Relaxed point defects in K6TaNb5O18 (Pmm2)

Each is one defect in a periodic cell, named by the atoms that it adds and removes. Nearby atoms may have rearranged, and its site needn't be the most stable one. Unless it was free, the lattice is the bulk crystal's, which may come from another functional.

One interstitial Nb atom (K24Nb21O72Ta4, charge +5), loosely relaxed in r2SCAN:
121
Lattice="0 5.626 -8.1684 0 5.626 8.1684 16.878 0 0" pbc="T T T"
K 2.8 5.623 -8.078
K 14.094 5.627 -8.088
O 5.694 5.64 -8.003
K 8.497 5.621 -7.998
O 11.281 5.613 -8.01
O 16.871 5.626 -8.027
Nb 5.615 5.547 -6.104
Ta 0.035 5.629 -6.132
Nb 11.362 5.617 -6.134
O 9.866 4.155 -5.991
O 12.658 4.206 -5.961
O 15.477 4.241 -5.973
O 1.407 4.255 -5.999
O 7.063 4.299 -5.976
O 9.76 6.961 -5.988
O 15.448 7.011 -5.976
O 1.345 7.068 -6.019
O 4.182 7.111 -5.956
O 12.619 7.054 -5.961
O 4.211 4.295 -5.932
O 6.851 7.201 -5.53
K 11.318 2.805 -3.99
K 16.864 2.833 -4.049
K 5.607 2.855 -4.008
K 8.706 5.391 -4.026
K 14.092 5.636 -4.024
K 2.834 5.673 -4.023
K 11.269 8.418 -3.99
K 16.855 8.454 -4.045
O 8.42 2.749 -3.914
O 2.786 2.811 -3.94
O 14.089 2.829 -3.916
O 5.848 5.628 -3.869
O 11.29 5.598 -3.887
O 0.03 5.657 -3.93
O 8.447 8.197 -3.873
O 14.069 8.434 -3.918
O 2.659 8.466 -3.909
Nb 6.662 7.418 -3.473
O 4.813 7.215 -2.255
O 6.853 9.216 -2.264
Nb 2.639 2.794 -2.072
Nb 14.074 8.427 -2.052
Nb 14.138 2.874 -2.049
Nb 11.333 5.602 -2.009
Ta 0.009 5.686 -2.044
O 7.436 6.599 -1.999
Nb 2.723 8.528 -2.032
O 12.716 1.398 -1.884
O 15.513 1.426 -1.892
O 4.294 1.495 -1.874
Nb 8.51 2.746 -1.934
O 6.904 4.004 -1.85
O 1.338 4.178 -1.906
O 9.776 4.213 -1.853
O 12.642 4.166 -1.852
O 4.075 4.289 -1.891
O 15.486 4.269 -1.901
O 1.553 6.937 -1.87
O 12.73 6.974 -1.859
O 15.553 7.073 -1.901
O 1.366 9.812 -1.867
O 12.623 9.793 -1.876
O 4.175 9.915 -1.893
O 15.46 9.864 -1.891
O 9.781 9.958 -1.873
O 9.891 1.419 -1.838
Nb 5.55 5.371 -1.752
O 9.978 7.093 -1.828
Nb 8.683 8.497 -1.69
O 2.763 2.784 0.08
K 11.298 2.807 0.106
K 16.851 2.817 0.071
K 2.749 5.636 0.106
K 14.095 5.631 0.082
O 16.865 5.644 0.145
O 5.617 5.707 0.115
K 0.001 8.442 0.079
O 2.868 8.418 0.123
K 5.623 8.467 0.081
O 8.354 2.749 0.205
K 5.608 2.772 0.205
O 14.085 2.815 0.159
K 8.496 5.572 0.181
O 11.248 5.591 0.188
K 11.354 8.424 0.154
O 14.096 8.439 0.163
O 8.396 8.457 0.168
Nb 2.766 2.809 1.942
Nb 14.129 2.801 2.032
O 4.069 4.385 1.992
Ta 16.874 5.61 2.035
Nb 2.781 8.409 2.025
Nb 14.151 8.45 2.036
Nb 8.534 2.801 2.099
Nb 11.366 5.619 2.07
Nb 5.663 5.705 2.131
O 6.972 7.106 2.129
O 1.332 4.233 2.164
O 12.622 4.184 2.225
O 6.949 4.264 2.237
O 15.435 4.254 2.185
O 9.782 6.976 2.199
O 12.633 7.041 2.204
O 15.455 7.02 2.208
O 1.368 7.061 2.166
O 4.206 7.115 2.198
Nb 8.535 8.403 2.248
O 9.788 4.185 2.267
K 4.971 3.424 3.94
K 14.08 5.631 4.143
K 2.72 5.674 4.109
K 8.442 5.556 4.217
O 16.864 5.625 4.246
O 5.597 5.766 4.225
O 11.255 5.637 4.262
Ta 16.796 5.626 6.134
Nb 11.392 5.679 6.135
Nb 5.535 5.747 6.17
O 7.146 6.808 6.31
O 1.436 6.942 6.254

O in place of one K atom (K23Nb20O73Ta4, charge +1), loosely relaxed in r2SCAN:
120
Lattice="0 5.626 -8.1684 0 5.626 8.1684 16.878 0 0" pbc="T T T"
K 8.422 5.615 -8.096
K 14.069 5.627 -8.058
O 5.627 5.632 -8.022
O 11.279 5.626 -7.984
O 0.3 5.593 -7.933
O 1.478 4.43 -6.324
Nb 5.517 5.618 -6.158
Nb 11.233 5.585 -6.1
O 9.882 4.218 -5.957
O 15.566 4.239 -5.955
O 7.047 4.256 -5.976
O 7.036 7.029 -5.973
O 9.884 7.048 -5.95
O 15.475 7.038 -5.993
O 4.235 4.192 -5.947
O 12.731 4.257 -5.933
O 1.34 7.096 -5.855
O 4.228 7.063 -5.943
O 12.689 7.058 -5.939
Ta 16.747 5.724 -5.766
K 5.612 2.808 -4
K 11.239 2.82 -3.985
K 16.846 2.803 -3.955
O 2.734 2.89 -3.963
K 2.818 5.638 -3.986
K 8.409 5.62 -4.001
K 5.604 8.424 -4.001
K 11.229 8.444 -3.983
O 8.439 2.819 -3.919
O 14.12 2.805 -3.891
O 0.028 5.59 -3.899
O 5.62 5.615 -3.927
O 11.262 5.632 -3.906
K 14.007 5.63 -3.927
O 2.818 8.44 -3.908
O 8.442 8.436 -3.92
O 14.108 8.458 -3.909
K 16.858 8.482 -3.939
O 4.249 1.451 -1.953
Nb 2.743 2.794 -2.049
Nb 8.366 2.805 -2.032
Nb 14.023 2.813 -1.998
Nb 5.559 5.621 -2.049
Nb 11.182 5.631 -2.016
Nb 8.366 8.445 -2.032
Nb 2.756 8.46 -2.03
Nb 14.021 8.454 -2.014
O 1.4 9.847 -1.95
O 1.423 1.385 -1.946
O 7.065 1.388 -1.881
O 9.891 1.426 -1.865
O 12.719 1.391 -1.86
O 1.423 4.237 -1.869
O 4.239 4.198 -1.886
O 7.066 4.229 -1.87
O 9.887 4.21 -1.87
O 12.712 4.224 -1.868
O 15.536 4.22 -1.858
O 1.431 6.999 -1.888
O 4.251 7.036 -1.889
O 7.069 7.013 -1.88
O 12.715 7.034 -1.867
O 15.535 7.03 -1.886
O 9.889 7.052 -1.87
O 4.254 9.811 -1.891
O 9.888 9.836 -1.872
O 7.063 9.861 -1.88
O 12.711 9.863 -1.868
O 15.553 1.382 -1.78
Ta 16.845 5.629 -1.813
O 15.536 9.866 -1.835
K 5.589 2.787 0.056
K 11.232 2.814 0.081
K 16.873 2.783 0.119
K 2.835 5.587 0.075
K 8.421 5.62 0.073
K 14.03 5.64 0.1
K 5.619 8.427 0.055
K 11.236 8.441 0.083
K 0.001 8.458 0.109
O 2.772 2.803 0.155
O 8.446 2.804 0.174
O 14.071 2.841 0.189
O 0.019 5.64 0.165
O 5.632 5.614 0.177
O 11.259 5.638 0.18
O 2.844 8.343 0.16
O 8.439 8.441 0.171
O 14.098 8.451 0.185
O 1.659 10.73 0.539
Nb 2.748 2.763 2.02
Nb 2.891 8.32 2.024
Nb 8.421 2.733 2.055
Nb 13.961 2.873 2.073
Nb 5.646 5.516 2.055
Nb 11.149 5.649 2.066
Ta 16.854 5.615 2.128
Nb 14.039 8.41 2.07
Nb 8.348 8.453 2.055
O 4.231 4.207 2.193
O 7.076 4.23 2.214
O 9.869 4.221 2.21
O 15.526 4.231 2.199
O 1.441 4.289 2.196
O 12.689 4.273 2.228
O 4.236 7.021 2.22
O 7.035 7.038 2.209
O 15.512 7.035 2.199
O 1.376 7.098 2.221
O 9.865 7.068 2.217
O 12.69 7.055 2.217
K 2.818 5.609 4.162
O 5.621 5.61 4.25
K 8.411 5.625 4.179
K 14.036 5.642 4.19
O 16.86 5.641 4.217
O 11.261 5.639 4.258
Nb 5.526 5.623 6.145
Nb 11.193 5.631 6.146
Ta 16.867 5.623 6.105

O in place of one K atom (K23Nb20O73Ta4, charge -1), loosely relaxed in r2SCAN:
120
Lattice="0 5.626 -8.1684 0 5.626 8.1684 16.878 0 0" pbc="T T T"
K 8.442 5.626 -8.086
K 14.052 5.624 -8.096
O 5.674 5.62 -8.004
O 11.277 5.629 -8.013
Nb 5.551 5.62 -6.138
Nb 11.224 5.634 -6.122
O 7.083 4.238 -5.962
O 9.903 4.207 -5.965
O 12.729 4.246 -5.979
O 15.572 4.233 -6.02
Ta 0.041 5.607 -5.979
O 7.071 7.017 -5.962
O 9.893 7.043 -5.963
O 12.705 7.033 -5.978
O 4.291 4.177 -5.931
O 15.522 7.039 -5.941
O 1.398 7.083 -5.864
O 4.263 7.059 -5.936
O 1.488 4.171 -5.604
K 5.628 2.812 -3.993
K 11.255 2.814 -4.017
K 16.856 2.8 -3.985
K 8.426 5.625 -4.006
K 14.064 5.631 -4.007
K 5.611 8.443 -3.995
K 11.26 8.441 -4.016
K 16.872 8.452 -4.002
O 2.897 2.743 -3.878
O 8.463 2.814 -3.92
O 14.099 2.836 -3.945
O 0.012 5.636 -3.934
O 5.642 5.632 -3.909
O 11.28 5.627 -3.929
K 2.852 5.655 -3.942
O 8.46 8.438 -3.922
O 14.088 8.449 -3.934
O 2.838 8.452 -3.892
O 15.514 1.409 -1.963
Nb 2.768 2.767 -2.015
Nb 8.383 2.813 -2.029
Nb 14.031 2.82 -2.047
Nb 5.557 5.631 -2.022
Nb 11.207 5.632 -2.037
Ta 16.862 5.628 -1.992
Nb 8.38 8.445 -2.03
Nb 14.035 8.447 -2.046
Nb 2.749 8.495 -2.006
O 1.39 9.859 -1.98
O 1.418 1.382 -1.948
O 4.288 1.437 -1.852
O 7.087 1.389 -1.874
O 9.903 1.423 -1.88
O 12.713 1.405 -1.897
O 1.448 4.233 -1.908
O 4.262 4.209 -1.86
O 7.085 4.235 -1.872
O 9.904 4.207 -1.879
O 12.72 4.238 -1.888
O 15.538 4.22 -1.897
O 1.443 7.013 -1.884
O 4.257 7.048 -1.855
O 7.084 7.02 -1.871
O 9.901 7.05 -1.882
O 12.718 7.025 -1.889
O 15.53 7.031 -1.903
O 4.271 9.814 -1.882
O 9.901 9.834 -1.883
O 15.533 9.846 -1.923
O 7.081 9.862 -1.873
O 12.716 9.864 -1.885
O 16.695 0.262 0.033
K 0.014 2.849 0.071
K 5.608 2.811 0.089
K 11.265 2.813 0.079
O 14.114 2.799 0.141
O 0.029 5.627 0.122
K 2.822 5.637 0.083
K 8.434 5.627 0.085
K 14.066 5.623 0.075
K 5.598 8.445 0.089
K 11.258 8.438 0.078
O 14.101 8.449 0.147
K 16.853 8.408 0.055
O 2.797 2.822 0.167
O 8.46 2.812 0.164
O 5.652 5.625 0.175
O 11.279 5.628 0.153
O 8.461 8.439 0.162
O 2.769 8.469 0.18
O 0.976 10.746 0.535
Nb 2.772 2.778 2.035
Nb 14.085 2.791 2.038
Ta 0 5.634 2.047
Nb 11.228 5.605 2.043
Nb 14.044 8.437 2.038
Nb 8.384 2.808 2.055
Nb 5.566 5.634 2.065
Nb 8.402 8.439 2.053
Nb 2.763 8.492 2.061
O 4.256 4.203 2.208
O 7.079 4.229 2.216
O 9.895 4.208 2.199
O 12.717 4.234 2.184
O 15.531 4.23 2.167
O 1.444 4.254 2.187
O 1.438 7.012 2.185
O 4.254 7.039 2.202
O 7.078 7.02 2.214
O 9.899 7.043 2.201
O 12.715 7.039 2.189
O 15.533 7.042 2.164
K 2.822 5.62 4.15
K 14.052 5.629 4.132
K 8.427 5.628 4.165
O 11.278 5.627 4.238
O 16.874 5.638 4.172
O 5.632 5.629 4.268
Nb 11.21 5.628 6.129
Ta 16.844 5.641 6.064
Nb 5.542 5.63 6.168

O in place of one K atom (K23Nb20O73Ta4, charge -3), loosely relaxed in r2SCAN:
120
Lattice="0 5.626 -8.1684 0 5.626 8.1684 16.878 0 0" pbc="T T T"
K 8.425 5.633 -8.096
K 14.047 5.644 -8.085
O 11.257 5.631 -8.024
O 16.829 5.625 -8.015
Nb 5.263 5.451 -6.221
Ta 16.85 5.634 -6.124
Nb 11.234 5.683 -6.125
O 6.924 4.192 -6.044
O 9.826 4.24 -5.983
O 12.659 4.214 -5.974
O 15.486 4.228 -5.978
O 7.009 7.016 -6.037
O 9.861 7.048 -5.985
O 12.675 7.021 -5.978
O 15.484 7.022 -5.973
O 1.378 4.229 -5.924
O 1.365 7.043 -5.936
O 4.235 7.058 -5.929
O 4.25 4.16 -5.125
K 8.383 5.627 -4.054
K 11.227 2.83 -4.029
K 16.863 2.829 -4.025
K 14.05 5.64 -4.021
K 5.572 8.448 -4.023
O 8.443 8.414 -3.953
K 11.234 8.452 -4.033
K 16.86 8.464 -4.005
O 2.671 2.734 -3.884
K 5.71 2.691 -3.89
O 14.072 2.825 -3.931
O 8.459 2.852 -3.943
O 11.256 5.637 -3.937
O 16.835 5.618 -3.918
K 2.703 5.718 -3.909
O 5.707 5.715 -3.918
O 14.074 8.448 -3.932
O 2.784 8.455 -3.909
Nb 5.543 5.627 -2.078
Nb 8.368 8.439 -2.054
O 7.106 1.393 -1.956
Nb 2.734 2.789 -2.043
Nb 8.375 2.814 -2.024
Nb 14.028 2.826 -2.036
Nb 11.199 5.639 -2.039
Ta 16.833 5.635 -2.007
Nb 2.728 8.48 -1.954
Nb 14.033 8.452 -2.037
O 4.244 1.439 -1.908
O 9.903 1.438 -1.895
O 12.698 1.405 -1.888
O 15.498 1.415 -1.887
O 1.404 4.248 -1.867
O 4.234 4.198 -1.929
O 7.068 4.23 -1.88
O 9.894 4.226 -1.891
O 12.7 4.243 -1.887
O 15.501 4.216 -1.879
O 1.378 7.015 -1.949
O 4.235 7.03 -1.914
O 7.09 7.013 -1.868
O 12.699 7.038 -1.891
O 15.493 7.041 -1.878
O 9.897 7.061 -1.89
O 4.269 9.792 -1.938
O 7.079 9.849 -1.937
O 9.887 9.842 -1.906
O 1.392 9.868 -1.909
O 12.699 9.87 -1.888
O 15.507 9.851 -1.894
O 1.384 1.393 -1.835
O 5.815 0.087 0.039
K 5.643 8.379 -0.023
K 5.566 2.812 0.089
O 8.445 2.816 0.131
K 11.236 2.83 0.085
K 16.874 2.83 0.095
K 2.807 5.628 0.086
K 8.398 5.625 0.09
O 11.262 5.638 0.143
K 14.06 5.644 0.088
O 2.703 8.25 0.057
K 0 8.462 0.094
O 8.446 8.454 0.143
K 11.232 8.453 0.081
O 14.073 8.454 0.149
O 14.075 2.822 0.15
O 2.796 2.853 0.188
O 5.619 5.624 0.183
O 16.872 5.645 0.152
O 3.866 10.185 0.864
Nb 8.281 2.751 2.042
Nb 14.091 2.891 2.046
Nb 11.158 5.623 2.042
Nb 14.024 8.436 2.045
Nb 8.356 8.501 2.043
Nb 2.956 8.758 1.951
Nb 2.745 2.793 2.06
Ta 0.077 5.74 2.071
Nb 5.54 5.671 2.088
O 1.411 7.056 2.147
O 4.251 7.146 2.149
O 1.39 4.234 2.205
O 4.198 4.247 2.208
O 7.031 4.23 2.186
O 9.861 4.227 2.183
O 12.675 4.22 2.195
O 15.492 4.228 2.191
O 7.08 7.011 2.196
O 12.689 7.026 2.194
O 15.486 7.032 2.197
O 9.868 7.063 2.182
K 8.395 5.622 4.145
K 14.066 5.642 4.149
K 2.803 5.653 4.148
O 5.617 5.633 4.243
O 11.263 5.64 4.231
O 0.009 5.66 4.251
Nb 11.204 5.634 6.125
Nb 5.506 5.617 6.233
Ta 16.855 5.651 6.173

O in place of one Ta atom (K24Nb20O73Ta3, charge -1), loosely relaxed in r2SCAN:
120
Lattice="0 5.626 -8.1684 0 5.626 8.1684 16.878 0 0" pbc="T T T"
K 8.433 5.635 -8.083
K 14.031 5.605 -8.09
K 2.738 5.639 -8.017
O 5.627 5.636 -7.989
O 11.273 5.618 -7.998
O 16.739 5.759 -7.742
O 16.627 5.979 -6.455
Nb 11.23 5.599 -6.103
Nb 5.566 5.651 -6.1
O 15.671 6.818 -6.145
O 12.601 4.148 -5.951
O 1.511 4.167 -6.003
O 9.85 4.223 -5.963
O 7.098 7.001 -5.956
O 4.285 4.2 -5.944
O 7.055 4.235 -5.949
O 12.812 6.946 -5.941
O 9.931 7.047 -5.95
O 4.271 7.063 -5.939
K 16.867 2.986 -4.101
K 2.682 5.64 -4.069
K 5.606 2.812 -3.993
K 11.251 2.806 -3.994
K 8.441 5.633 -3.997
K 14.156 5.58 -4.035
K 0.028 8.322 -4.031
K 5.621 8.448 -3.993
K 11.253 8.428 -3.986
O 2.789 2.776 -3.893
O 8.442 2.809 -3.918
O 14.061 2.777 -3.891
O 5.637 5.632 -3.917
O 11.271 5.611 -3.917
O 8.45 8.434 -3.904
O 14.157 8.396 -3.937
O 2.792 8.48 -3.877
O 16.848 5.662 -3.749
Nb 2.797 2.833 -2.008
Nb 8.417 2.805 -2.027
Nb 14.078 2.819 -2.017
Nb 5.611 5.641 -2.033
Nb 11.242 5.615 -2.031
Ta 16.874 5.633 -1.965
Nb 2.783 8.44 -1.984
Nb 14.08 8.409 -2.003
Nb 8.432 8.453 -2.02
O 4.212 1.4 -1.864
O 7.038 1.404 -1.863
O 9.851 1.398 -1.883
O 12.665 1.389 -1.863
O 15.502 1.382 -1.876
O 4.216 4.213 -1.906
O 7.036 4.217 -1.886
O 9.856 4.209 -1.89
O 12.668 4.205 -1.862
O 4.217 7.038 -1.906
O 7.038 7.023 -1.874
O 9.858 7.023 -1.875
O 12.68 7.025 -1.923
O 7.038 9.839 -1.859
O 9.856 9.831 -1.856
O 12.679 9.837 -1.921
O 4.215 9.856 -1.857
O 1.363 1.378 -1.829
O 1.41 4.217 -1.835
O 15.465 4.212 -1.826
O 1.404 7.053 -1.811
O 15.486 7.061 -1.796
O 1.365 9.898 -1.819
O 15.508 9.893 -1.839
K 0.009 2.84 0.086
K 5.622 2.822 0.085
K 11.23 2.808 0.074
K 2.825 5.64 0.095
K 8.417 5.625 0.072
K 14.04 5.633 0.086
O 2.855 8.417 0.144
K 5.601 8.442 0.086
K 11.246 8.442 0.071
O 14.007 8.404 0.122
O 2.852 2.848 0.152
O 8.459 2.81 0.16
O 14.074 2.788 0.192
O 5.631 5.62 0.15
O 11.243 5.623 0.156
O 16.869 5.609 0.198
O 8.435 8.438 0.172
K 16.868 8.533 0.169
Nb 14.073 8.456 2.042
Nb 2.764 2.826 2.058
Nb 8.413 2.826 2.057
Nb 13.965 2.904 2.077
Nb 5.576 5.639 2.053
Ta 16.876 5.637 2.056
Nb 11.166 5.706 2.051
Nb 2.737 8.494 2.06
Nb 8.358 8.472 2.059
O 1.491 1.504 2.176
O 15.554 4.095 2.212
O 4.291 4.208 2.237
O 7.095 4.216 2.214
O 9.892 4.186 2.222
O 12.664 4.185 2.197
O 1.442 4.275 2.212
O 12.649 6.922 2.245
O 15.44 6.927 2.205
O 1.398 6.991 2.198
O 4.293 7.008 2.24
O 7.082 7.015 2.212
O 9.848 7.054 2.204
O 15.357 9.727 2.17
O 0.002 5.614 4.192
K 2.848 5.633 4.162
K 8.427 5.623 4.176
K 14.034 5.622 4.173
O 5.655 5.62 4.275
O 11.233 5.605 4.253
Ta 16.87 5.638 6.01
Nb 11.26 5.628 6.14
Nb 5.592 5.625 6.156

O in place of one Ta atom (K24Nb20O73Ta3, charge -3), loosely relaxed in r2SCAN:
120
Lattice="0 5.626 -8.1684 0 5.626 8.1684 16.878 0 0" pbc="T T T"
K 8.435 5.623 -8.081
K 2.679 5.602 -7.968
O 5.645 5.614 -7.991
O 11.248 5.638 -8.015
O 16.155 5.401 -6.809
Nb 5.568 5.603 -6.098
Nb 11.242 5.642 -6.116
O 9.908 4.214 -5.958
O 12.768 4.31 -5.968
O 9.855 7.041 -5.956
O 1.515 7.091 -5.966
O 12.59 7.099 -5.979
O 1.588 4.16 -5.934
O 4.32 4.171 -5.942
O 7.112 4.254 -5.95
O 4.29 7.042 -5.947
O 7.069 7.029 -5.95
K 0.032 2.962 -4.092
K 2.683 5.619 -4.06
K 14.23 5.657 -4.121
K 0.019 8.3 -4.051
K 5.627 2.804 -3.986
K 11.285 2.831 -4.014
K 8.45 5.626 -3.999
K 5.623 8.438 -3.992
K 11.248 8.456 -4.006
O 2.819 2.763 -3.862
O 8.448 2.818 -3.912
O 14.142 2.888 -3.94
O 5.648 5.614 -3.918
O 11.259 5.635 -3.935
O 2.846 8.439 -3.894
O 8.446 8.446 -3.92
O 13.975 8.456 -3.899
O 16.86 5.587 -3.727
Nb 2.796 2.805 -1.975
Nb 8.458 2.818 -2.026
Nb 14.12 2.839 -2.021
Nb 5.619 5.62 -2.028
Nb 11.29 5.635 -2.046
Nb 2.817 8.435 -1.999
Nb 8.447 8.443 -2.028
Nb 14.097 8.43 -2.034
O 15.434 9.847 -1.978
O 7.025 1.41 -1.856
O 9.83 1.412 -1.857
O 12.647 1.429 -1.92
O 15.463 1.377 -1.886
O 4.211 4.205 -1.89
O 7.02 4.208 -1.87
O 9.832 4.233 -1.877
O 12.647 4.219 -1.917
Ta 0.025 5.616 -1.936
O 4.221 7.012 -1.892
O 7.027 7.029 -1.883
O 9.832 7.03 -1.891
O 12.625 7.04 -1.88
O 1.376 9.823 -1.939
O 4.211 9.841 -1.851
O 7.019 9.828 -1.855
O 9.823 9.864 -1.884
O 12.623 9.853 -1.871
O 1.369 1.36 -1.827
O 4.202 1.374 -1.833
O 1.386 4.173 -1.785
O 15.465 4.207 -1.779
O 1.42 7.012 -1.825
O 15.447 7.022 -1.832
K 14.005 0.028 0.041
K 5.606 2.808 0.098
K 11.248 2.821 0.07
O 14.014 2.838 0.115
K 2.818 5.61 0.118
K 8.426 5.628 0.076
O 11.242 5.639 0.142
K 14.048 5.626 0.101
K 0.049 8.373 0.083
O 2.853 8.404 0.137
K 5.618 8.427 0.093
K 11.24 8.446 0.076
O 14.021 8.436 0.123
O 16.853 10.959 0.054
K 16.858 2.639 0.221
O 2.853 2.831 0.159
O 8.44 2.818 0.163
O 5.639 5.622 0.151
O 16.872 5.621 0.237
O 8.453 8.44 0.154
O 15.694 9.748 1.884
Nb 14.057 2.808 2.046
Nb 11.212 5.599 2.04
Nb 14.044 8.427 2.02
Nb 2.728 2.758 2.079
Nb 8.382 2.797 2.056
Nb 5.57 5.618 2.058
Ta 16.854 5.611 2.122
Nb 2.737 8.447 2.065
Nb 8.417 8.431 2.054
O 4.3 4.226 2.247
O 7.097 4.24 2.228
O 9.865 4.227 2.196
O 1.405 4.255 2.238
O 15.427 4.337 2.227
O 1.433 6.983 2.227
O 7.101 7.028 2.218
O 9.891 7.082 2.226
O 12.674 7.111 2.172
O 15.509 7.094 2.222
O 15.395 1.672 2.314
O 12.653 4.358 2.26
O 4.321 7.03 2.259
K 2.827 5.619 4.183
K 8.44 5.633 4.173
O 11.226 5.663 4.249
K 14.052 5.658 4.164
O 5.657 5.622 4.285
O 16.864 5.648 4.254
Ta -0.001 5.608 6.142
Nb 11.28 5.633 6.131
Nb 5.619 5.633 6.169

O in place of one Ta atom (K24Nb20O73Ta3, charge -5), loosely relaxed in r2SCAN:
120
Lattice="0 5.626 -8.1684 0 5.626 8.1684 16.878 0 0" pbc="T T T"
K 8.437 5.626 -8.067
K 2.663 5.618 -7.974
O 5.655 5.625 -8.009
O 11.215 5.626 -7.999
K 14.205 5.623 -7.97
O 16.678 5.457 -7.111
Nb 5.607 5.623 -6.11
Nb 11.263 5.621 -6.1
O 4.305 4.197 -5.987
O 12.565 4.196 -5.975
O 4.294 7.046 -5.983
O 12.576 7.051 -5.97
O 1.571 4.133 -5.865
O 7.062 4.229 -5.946
O 9.812 4.23 -5.938
O 7.057 7.028 -5.946
O 9.816 7.029 -5.939
O 1.538 7.111 -5.916
O 15.29 4.115 -5.774
O 15.326 7.138 -5.834
K 0.012 2.967 -4.078
K 2.693 5.632 -4.055
K 0.006 8.287 -4.079
K 5.634 2.81 -4.005
K 11.243 2.811 -3.994
K 8.44 5.627 -3.997
K 14.165 5.637 -4.021
K 5.627 8.442 -4.005
K 11.251 8.443 -3.993
O 2.909 2.82 -3.906
O 8.437 2.809 -3.902
O 13.958 2.79 -3.881
O 5.637 5.626 -3.924
O 11.243 5.628 -3.913
O 2.887 8.424 -3.912
O 8.437 8.442 -3.902
O 13.988 8.455 -3.881
O 0.004 5.63 -3.705
O 15.47 1.413 -2.039
Nb 2.797 2.821 -2.012
Nb 8.444 2.819 -2.012
Nb 14.099 2.802 -1.993
Nb 5.607 5.633 -2.028
Nb 11.289 5.632 -2.016
Nb 2.783 8.443 -2.011
Nb 8.444 8.44 -2.012
Nb 14.113 8.462 -1.987
O 15.475 9.856 -2.01
O 7.035 1.409 -1.858
O 9.836 1.407 -1.853
O 4.243 4.225 -1.888
O 7.037 4.219 -1.878
O 9.835 4.221 -1.875
O 12.634 4.22 -1.876
Ta 0 5.624 -1.916
O 4.239 7.027 -1.892
O 7.039 7.032 -1.876
O 9.834 7.03 -1.874
O 12.639 7.034 -1.875
O 4.228 9.85 -1.854
O 7.036 9.84 -1.856
O 9.837 9.842 -1.852
O 4.227 1.396 -1.847
O 12.646 1.396 -1.829
O 1.418 4.209 -1.808
O 15.457 4.213 -1.806
O 1.416 7.044 -1.805
O 15.461 7.043 -1.8
O 12.646 9.853 -1.834
O 2.839 2.795 0.118
K 5.619 2.816 0.097
K 11.257 2.816 0.104
O 14.044 2.785 0.131
K 2.82 5.624 0.112
O 5.651 5.626 0.141
K 8.439 5.626 0.092
O 11.224 5.624 0.149
K 14.056 5.627 0.119
K 5.618 8.435 0.095
K 11.259 8.435 0.104
O 2.835 8.457 0.117
O 14.053 8.472 0.138
K 16.869 2.638 0.215
O 8.437 2.818 0.161
O 0.003 5.622 0.205
O 8.439 8.434 0.161
K 16.876 8.592 0.202
Nb 2.757 2.773 2.059
Nb 8.436 2.816 2.064
Nb 14.104 2.779 2.075
Nb 5.597 5.621 2.052
Nb 11.273 5.623 2.061
Ta 16.871 5.62 2.107
Nb 8.435 8.431 2.064
Nb 2.765 8.461 2.061
Nb 14.101 8.459 2.086
O 1.423 4.248 2.177
O 4.295 4.238 2.234
O 7.063 4.22 2.229
O 9.813 4.218 2.232
O 15.447 4.255 2.17
O 1.425 6.995 2.184
O 4.302 7.012 2.241
O 7.062 7.034 2.226
O 9.816 7.037 2.232
O 15.454 6.996 2.179
O 12.578 4.242 2.252
O 12.574 7.008 2.25
K 2.846 5.622 4.134
O 16.858 5.606 4.112
K 8.438 5.627 4.177
K 14.042 5.622 4.151
O 5.656 5.624 4.28
O 11.22 5.625 4.29
Ta 0.03 5.647 6.049
O 1.423 4.218 6.109
O 1.424 7.048 6.094
Nb 5.608 5.627 6.166
Nb 11.277 5.628 6.176
O 0.056 5.661 7.898
